Relaxed structures from a DFT study of In on Au's site at the top of the slip by 1/6[11-2] on (111) in Au (Fm-3m)

They can include metastable forms and reference structures, such as a clean host or a free molecule. Learned potentials proposed many of the starting structures, and made any amorphous part.

A guest at one site (Au107In), relaxed in r2SCAN with the slip held:
108
Lattice="8.7494 -5.0515 0 0 10.1029 0 0.802 0.4631 21.5242" pbc="T T T"
Au 5.835 -1.685 1.131
Au 8.75 -1.684 1.135
Au 1.458 0.842 1.132
Au 4.375 0.842 1.132
Au 7.291 0.842 1.134
Au 2.916 3.368 1.132
Au 5.831 3.367 1.133
Au 8.749 3.368 1.135
Au 1.458 5.896 1.131
Au 4.374 5.893 1.134
Au 7.291 5.893 1.135
Au 2.916 8.42 1.135
Au 8.75 -3.369 3.514
Au 4.381 -0.845 3.508
Au 7.295 -0.842 3.512
Au 2.917 1.684 3.51
Au 5.831 1.681 3.512
Au 8.748 1.686 3.513
Au 1.458 4.216 3.508
Au 4.371 4.209 3.512
Au 7.287 4.207 3.511
Au 2.918 6.738 3.512
Au 5.834 6.733 3.513
Au 1.457 9.262 3.514
Au 7.29 -2.525 5.895
Au 2.923 -0.001 5.892
Au 5.838 -0.005 5.896
Au 8.75 0.003 5.898
Au 1.461 2.532 5.892
Au 4.377 2.527 5.893
Au 7.285 2.521 5.894
Au 5.826 5.049 5.894
Au 8.746 5.049 5.901
Au 2.914 5.058 5.896
Au 1.458 7.576 5.895
Au 4.378 7.576 5.898
Au 5.837 -1.683 8.295
Au 8.752 -1.681 8.296
In 1.452 0.838 8.303
Au 4.385 0.845 8.291
Au 7.295 0.838 8.293
Au 2.924 3.375 8.291
Au 5.831 3.367 8.291
Au 8.739 3.357 8.292
Au 1.461 5.896 8.295
Au 4.373 5.898 8.293
Au 7.277 5.889 8.292
Au 2.921 8.42 8.296
Au 6.633 2.145 10.749
Au 5.174 4.672 10.749
Au 6.632 -2.906 10.754
Au 2.264 -0.38 10.761
Au 5.183 -0.38 10.755
Au 8.092 -0.378 10.754
Au 0.803 2.151 10.761
Au 3.726 2.151 10.761
Au 2.262 4.678 10.755
Au 8.084 4.667 10.762
Au 0.799 7.196 10.754
Au 3.718 7.197 10.754
Au 5.175 -2.061 13.145
Au 8.088 -2.06 13.149
Au 0.802 0.463 13.148
Au 3.72 0.462 13.147
Au 6.636 0.465 13.144
Au 2.26 2.99 13.147
Au 5.18 2.99 13.145
Au 8.094 2.987 13.144
Au 0.802 5.512 13.145
Au 3.721 5.514 13.144
Au 6.634 5.516 13.144
Au 2.26 8.035 13.149
Au 8.092 -3.747 15.525
Au 3.718 -1.22 15.524
Au 6.633 -1.219 15.526
Au 2.261 1.305 15.525
Au 5.178 1.306 15.523
Au 8.094 1.305 15.524
Au 0.802 3.83 15.524
Au 3.72 3.831 15.523
Au 6.636 3.831 15.523
Au 2.26 6.354 15.526
Au 5.177 6.357 15.524
Au 0.801 8.881 15.525
Au 6.635 -2.905 17.903
Au 2.26 -0.379 17.902
Au 5.176 -0.378 17.902
Au 8.093 -0.379 17.901
Au 0.801 2.147 17.902
Au 3.719 2.147 17.901
Au 6.636 2.147 17.901
Au 2.261 4.672 17.902
Au 5.177 4.673 17.901
Au 8.093 4.672 17.902
Au 0.802 7.198 17.903
Au 3.719 7.198 17.901
Au 5.176 -2.063 20.28
Au 8.094 -2.063 20.28
Au 0.801 0.463 20.28
Au 3.719 0.463 20.279
Au 6.636 0.463 20.279
Au 2.26 2.989 20.279
Au 5.176 2.989 20.279
Au 8.093 2.989 20.281
Au 0.802 5.514 20.28
Au 3.719 5.515 20.279
Au 6.635 5.514 20.281
Au 2.26 8.041 20.28

A guest at one site (Au107In), relaxed in r2SCAN with the slip held:
108
Lattice="8.7494 -5.0515 0 0 10.1029 0 0.802 0.4631 21.5242" pbc="T T T"
Au 5.835 -1.681 1.131
Au 8.75 -1.686 1.13
Au 1.453 0.839 1.127
Au 4.374 0.842 1.128
Au 7.296 0.839 1.126
Au 2.916 3.367 1.128
Au 5.832 3.367 1.128
Au 8.748 3.365 1.131
Au 1.461 5.894 1.131
Au 4.375 5.899 1.126
Au 7.289 5.894 1.131
Au 2.915 8.421 1.13
Au 8.746 -3.37 3.514
Au 4.374 -0.845 3.51
Au 7.295 -0.844 3.514
Au 2.913 1.682 3.511
Au 5.837 1.681 3.509
Au 8.752 1.682 3.514
Au 1.456 4.211 3.51
Au 4.375 4.215 3.509
Au 7.293 4.211 3.51
Au 2.917 6.739 3.514
Au 5.832 6.739 3.514
Au 1.455 9.26 3.514
Au 7.29 -2.525 5.902
Au 2.913 -0.005 5.904
Au 5.835 -0.006 5.904
Au 8.749 0 5.904
Au 1.452 2.525 5.904
In 4.378 2.528 5.916
Au 7.297 2.525 5.904
Au 2.913 5.056 5.904
Au 5.836 5.057 5.904
Au 8.749 5.051 5.902
Au 1.458 7.576 5.902
Au 4.374 7.577 5.904
Au 5.833 -1.687 8.3
Au 8.745 -1.68 8.298
Au 1.453 0.839 8.304
Au 4.37 0.835 8.31
Au 7.292 0.842 8.306
Au 2.908 3.367 8.31
Au 5.845 3.375 8.31
Au 8.756 3.369 8.298
Au 1.456 5.895 8.3
Au 4.375 5.894 8.306
Au 7.296 5.899 8.298
Au 2.918 8.414 8.298
Au 6.636 -2.906 10.754
Au 2.261 -0.38 10.753
Au 5.18 -0.382 10.761
Au 8.094 -0.38 10.757
Au 0.802 2.148 10.753
Au 3.717 2.146 10.76
Au 6.635 2.145 10.76
Au 2.259 4.677 10.761
Au 5.175 4.674 10.76
Au 8.092 4.672 10.752
Au 0.801 7.2 10.754
Au 3.718 7.2 10.757
Au 5.178 -2.064 13.145
Au 8.093 -2.063 13.142
Au 0.802 0.463 13.139
Au 3.718 0.462 13.143
Au 6.636 0.462 13.145
Au 2.259 2.989 13.143
Au 5.177 2.989 13.145
Au 8.094 2.989 13.142
Au 0.801 5.516 13.145
Au 3.718 5.516 13.145
Au 6.636 5.515 13.142
Au 2.26 8.041 13.142
Au 8.094 -3.746 15.519
Au 3.718 -1.221 15.52
Au 6.635 -1.221 15.521
Au 2.26 1.305 15.52
Au 5.177 1.305 15.521
Au 8.093 1.305 15.521
Au 0.801 3.831 15.52
Au 3.718 3.831 15.521
Au 6.636 3.831 15.52
Au 2.26 6.357 15.521
Au 5.177 6.356 15.521
Au 0.802 8.882 15.519
Au 6.635 -2.904 17.898
Au 2.26 -0.379 17.898
Au 5.176 -0.378 17.897
Au 8.093 -0.379 17.899
Au 0.802 2.147 17.898
Au 3.717 2.146 17.897
Au 6.636 2.147 17.898
Au 2.261 4.672 17.897
Au 5.177 4.673 17.898
Au 8.093 4.672 17.897
Au 0.803 7.199 17.898
Au 3.718 7.199 17.899
Au 5.177 -2.06 20.274
Au 8.093 -2.063 20.276
Au 0.8 0.462 20.275
Au 3.718 0.463 20.276
Au 6.635 0.463 20.276
Au 2.26 2.989 20.276
Au 5.177 2.989 20.272
Au 8.094 2.989 20.276
Au 0.804 5.513 20.274
Au 3.719 5.515 20.276
Au 6.635 5.515 20.276
Au 2.26 8.04 20.276

A guest at one site (Au107In), relaxed in r2SCAN with the slip held:
108
Lattice="8.7494 -5.0515 0 0 10.1029 0 0.802 0.4631 21.5242" pbc="T T T"
Au 5.836 -1.686 1.132
Au 8.746 -1.682 1.128
Au 1.454 0.84 1.126
Au 4.379 0.839 1.126
Au 7.294 0.84 1.132
Au 2.916 3.373 1.126
Au 5.836 3.369 1.128
Au 8.746 3.366 1.132
Au 1.458 5.897 1.132
Au 4.374 5.897 1.132
Au 7.288 5.892 1.132
Au 2.916 8.416 1.128
Au 8.743 -3.368 3.521
Au 4.378 -0.847 3.521
Au 7.291 -0.842 3.521
In 2.917 1.684 3.523
Au 5.839 1.684 3.521
Au 8.749 1.684 3.521
Au 1.455 4.215 3.521
Au 4.378 4.215 3.521
Au 7.291 4.21 3.521
Au 2.916 6.735 3.521
Au 5.833 6.735 3.521
Au 1.455 9.256 3.521
Au 7.288 -2.524 5.909
Au 2.917 -0.006 5.917
Au 5.836 -0.002 5.914
Au 8.746 0.002 5.91
Au 1.453 2.529 5.917
Au 4.379 2.528 5.917
Au 7.294 2.528 5.91
Au 8.747 5.05 5.915
Au 2.917 5.055 5.914
Au 5.836 5.053 5.91
Au 1.458 7.574 5.909
Au 4.375 7.573 5.91
Au 5.83 -1.684 8.302
Au 8.743 -1.682 8.306
Au 1.459 0.842 8.305
Au 4.375 0.841 8.305
Au 7.291 0.844 8.302
Au 2.916 3.368 8.305
Au 5.839 3.371 8.306
Au 8.752 3.367 8.301
Au 1.456 5.891 8.302
Au 4.377 5.892 8.302
Au 7.292 5.896 8.301
Au 2.915 8.413 8.306
Au 6.636 -2.905 10.753
Au 2.26 -0.379 10.754
Au 5.176 -0.379 10.754
Au 8.093 -0.377 10.755
Au 0.801 2.147 10.754
Au 3.719 2.147 10.755
Au 6.635 2.146 10.754
Au 2.26 4.672 10.754
Au 5.176 4.674 10.754
Au 8.093 4.673 10.753
Au 0.802 7.199 10.753
Au 3.72 7.197 10.755
Au 5.177 -2.063 13.14
Au 8.093 -2.063 13.139
Au 0.802 0.463 13.139
Au 3.719 0.463 13.139
Au 6.635 0.463 13.139
Au 2.26 2.989 13.139
Au 5.177 2.989 13.139
Au 8.094 2.989 13.139
Au 0.802 5.515 13.14
Au 3.718 5.514 13.139
Au 6.635 5.515 13.139
Au 2.26 8.04 13.139
Au 8.093 -3.747 15.517
Au 3.718 -1.22 15.516
Au 6.635 -1.221 15.517
Au 2.259 1.305 15.516
Au 5.177 1.305 15.517
Au 8.094 1.305 15.517
Au 0.802 3.83 15.516
Au 3.719 3.831 15.517
Au 6.634 3.83 15.516
Au 2.26 6.357 15.517
Au 5.177 6.357 15.517
Au 0.802 8.882 15.517
Au 6.635 -2.905 17.894
Au 2.26 -0.379 17.894
Au 5.177 -0.379 17.894
Au 8.095 -0.38 17.893
Au 0.802 2.147 17.894
Au 3.719 2.147 17.891
Au 6.636 2.147 17.894
Au 2.26 4.673 17.894
Au 5.177 4.673 17.894
Au 8.091 4.672 17.893
Au 0.802 7.198 17.894
Au 3.719 7.201 17.893
Au 5.178 -2.061 20.273
Au 8.094 -2.065 20.273
Au 0.797 0.46 20.269
Au 3.719 0.463 20.27
Au 6.64 0.461 20.269
Au 2.26 2.989 20.27
Au 5.177 2.989 20.27
Au 8.093 2.987 20.274
Au 0.804 5.515 20.273
Au 3.719 5.52 20.269
Au 6.633 5.515 20.274
Au 2.259 8.042 20.273

A guest at one site (Au107In), relaxed in r2SCAN with the slip held:
108
Lattice="8.7494 -5.0515 0 0 10.1029 0 0.802 0.4631 21.5242" pbc="T T T"
Au 5.833 -1.684 1.14
Au 8.746 -1.678 1.14
In 1.458 0.842 1.14
Au 4.381 0.842 1.14
Au 7.291 0.842 1.14
Au 2.919 3.373 1.14
Au 5.833 3.368 1.14
Au 8.746 3.362 1.139
Au 1.458 5.893 1.14
Au 4.375 5.893 1.14
Au 7.285 5.893 1.139
Au 2.92 8.414 1.14
Au 8.745 -3.365 3.534
Au 4.378 -0.843 3.532
Au 7.288 -0.84 3.528
Au 2.921 1.686 3.534
Au 5.836 1.686 3.528
Au 8.749 1.68 3.528
Au 1.458 4.213 3.532
Au 4.378 4.211 3.528
Au 7.288 4.208 3.532
Au 2.916 6.732 3.528
Au 5.83 6.737 3.528
Au 1.458 9.256 3.534
Au 7.287 -2.523 5.916
Au 2.917 0 5.915
Au 5.832 0.002 5.912
Au 8.748 -0.002 5.911
Au 1.458 2.526 5.915
Au 4.38 2.529 5.916
Au 7.293 2.525 5.911
Au 2.918 5.05 5.912
Au 5.833 5.053 5.911
Au 8.749 5.052 5.915
Au 1.458 7.572 5.916
Au 4.372 7.576 5.911
Au 5.831 -1.683 8.3
Au 8.749 -1.683 8.299
Au 1.458 0.842 8.302
Au 4.375 0.842 8.299
Au 7.291 0.842 8.299
Au 2.917 3.368 8.299
Au 5.836 3.369 8.301
Au 8.75 3.367 8.299
Au 1.457 5.891 8.3
Au 4.375 5.893 8.299
Au 7.291 5.894 8.299
Au 2.917 8.419 8.299
Au 6.635 -2.905 10.749
Au 2.261 -0.379 10.75
Au 5.177 -0.378 10.749
Au 8.093 -0.379 10.749
Au 0.802 2.148 10.75
Au 3.718 2.147 10.748
Au 6.636 2.147 10.75
Au 2.261 4.672 10.749
Au 5.177 4.673 10.75
Au 8.093 4.672 10.749
Au 0.802 7.198 10.749
Au 3.718 7.198 10.749
Au 5.177 -2.063 13.135
Au 8.093 -2.063 13.135
Au 0.801 0.463 13.135
Au 3.719 0.463 13.135
Au 6.635 0.463 13.135
Au 2.261 2.989 13.135
Au 5.176 2.988 13.134
Au 8.093 2.988 13.136
Au 0.802 5.515 13.135
Au 3.719 5.515 13.135
Au 6.635 5.515 13.136
Au 2.26 8.041 13.135
Au 8.093 -3.747 15.513
Au 3.719 -1.221 15.513
Au 6.637 -1.222 15.511
Au 2.26 1.305 15.51
Au 5.177 1.305 15.513
Au 8.093 1.305 15.513
Au 0.802 3.831 15.513
Au 3.719 3.831 15.513
Au 6.633 3.83 15.512
Au 2.26 6.359 15.511
Au 5.176 6.356 15.513
Au 0.802 8.882 15.513
Au 6.636 -2.907 17.891
Au 2.26 -0.379 17.888
Au 5.181 -0.381 17.887
Au 8.095 -0.378 17.892
Au 0.802 2.147 17.888
Au 3.718 2.147 17.888
Au 6.634 2.145 17.892
Au 2.26 4.678 17.887
Au 5.175 4.673 17.892
Au 8.088 4.67 17.887
Au 0.8 7.2 17.891
Au 3.72 7.2 17.892
Au 5.18 -2.064 20.275
Au 8.09 -2.061 20.271
Au 0.798 0.461 20.269
Au 3.723 0.46 20.269
Au 6.638 0.461 20.275
Au 2.26 2.994 20.269
Au 5.18 2.99 20.271
Au 8.09 2.987 20.275
Au 0.802 5.518 20.275
Au 3.718 5.518 20.275
Au 6.632 5.513 20.275
Au 2.26 8.037 20.271

A guest at one site (Au107In), relaxed in r2SCAN with the slip held:
108
Lattice="8.7494 -5.0515 0 0 10.1029 0 0.802 0.4631 21.5242" pbc="T T T"
Au 5.83 -1.682 1.147
Au 4.378 0.844 1.147
Au 7.291 0.838 1.146
Au 2.92 3.369 1.147
Au 1.458 5.89 1.147
Au 4.372 5.895 1.146
Au 8.75 -1.68 1.151
Au 1.463 0.844 1.153
Au 5.83 3.366 1.151
Au 8.749 3.362 1.153
Au 7.286 5.896 1.153
Au 2.919 8.418 1.151
Au 8.75 -3.367 3.533
Au 4.374 -0.84 3.53
Au 7.29 -0.844 3.53
Au 2.921 1.687 3.534
Au 5.835 1.683 3.53
Au 8.749 1.678 3.534
Au 1.46 4.208 3.53
Au 4.375 4.211 3.53
Au 7.291 4.209 3.533
Au 2.914 6.735 3.53
Au 5.828 6.738 3.534
Au 1.459 9.261 3.533
Au 7.291 -2.526 5.909
Au 2.917 0 5.909
Au 5.833 0 5.909
Au 8.749 -0.002 5.91
Au 1.459 2.526 5.909
Au 4.377 2.527 5.91
Au 7.291 2.525 5.909
Au 2.917 5.052 5.909
Au 5.832 5.051 5.909
Au 8.749 5.051 5.912
Au 1.458 7.577 5.909
Au 4.373 7.578 5.91
Au 5.833 -1.684 8.295
Au 8.749 -1.684 8.295
Au 1.459 0.843 8.295
Au 4.375 0.842 8.294
Au 7.291 0.842 8.295
Au 2.916 3.368 8.294
Au 5.834 3.368 8.296
Au 8.749 3.367 8.295
Au 1.458 5.893 8.295
Au 4.374 5.893 8.295
Au 7.29 5.894 8.295
Au 2.916 8.419 8.295
Au 6.636 -2.905 10.745
Au 2.261 -0.379 10.745
Au 5.177 -0.379 10.745
Au 8.093 -0.379 10.745
Au 0.802 2.148 10.745
Au 3.718 2.146 10.744
Au 6.635 2.146 10.746
Au 2.261 4.673 10.745
Au 5.176 4.673 10.746
Au 8.092 4.672 10.745
Au 0.802 7.199 10.745
Au 3.719 7.198 10.745
Au 5.179 -2.064 13.13
Au 8.093 -2.062 13.131
Au 0.802 0.463 13.128
Au 3.719 0.463 13.131
Au 6.635 0.463 13.131
Au 2.261 2.989 13.131
Au 5.175 2.988 13.13
Au 8.093 2.988 13.131
Au 0.802 5.517 13.13
Au 3.718 5.515 13.131
Au 6.634 5.514 13.131
Au 2.261 8.04 13.131
Au 8.093 -3.746 15.507
Au 3.723 -1.223 15.506
Au 6.637 -1.22 15.51
Au 2.26 1.305 15.507
Au 5.176 1.303 15.51
Au 8.092 1.307 15.51
Au 0.802 3.836 15.506
Au 3.717 3.831 15.51
Au 6.63 3.828 15.506
Au 2.262 6.358 15.51
Au 5.177 6.354 15.51
Au 0.802 8.882 15.507
Au 6.632 -2.903 17.889
Au 2.265 -0.382 17.887
Au 5.18 -0.381 17.893
Au 8.093 -0.375 17.893
Au 3.721 2.149 17.889
Au 6.632 2.145 17.893
Au 0.802 2.152 17.887
Au 2.26 4.676 17.893
Au 5.174 4.671 17.893
Au 8.089 4.67 17.887
Au 0.802 7.195 17.889
Au 3.722 7.197 17.893
Au 5.177 -2.063 20.282
Au 8.09 -2.057 20.282
In 0.802 0.463 20.282
Au 3.724 0.463 20.282
Au 6.635 0.463 20.282
Au 2.263 2.994 20.282
Au 5.177 2.989 20.282
Au 8.09 2.984 20.282
Au 0.802 5.515 20.282
Au 3.718 5.515 20.282
Au 6.629 5.514 20.282
Au 2.263 8.035 20.282
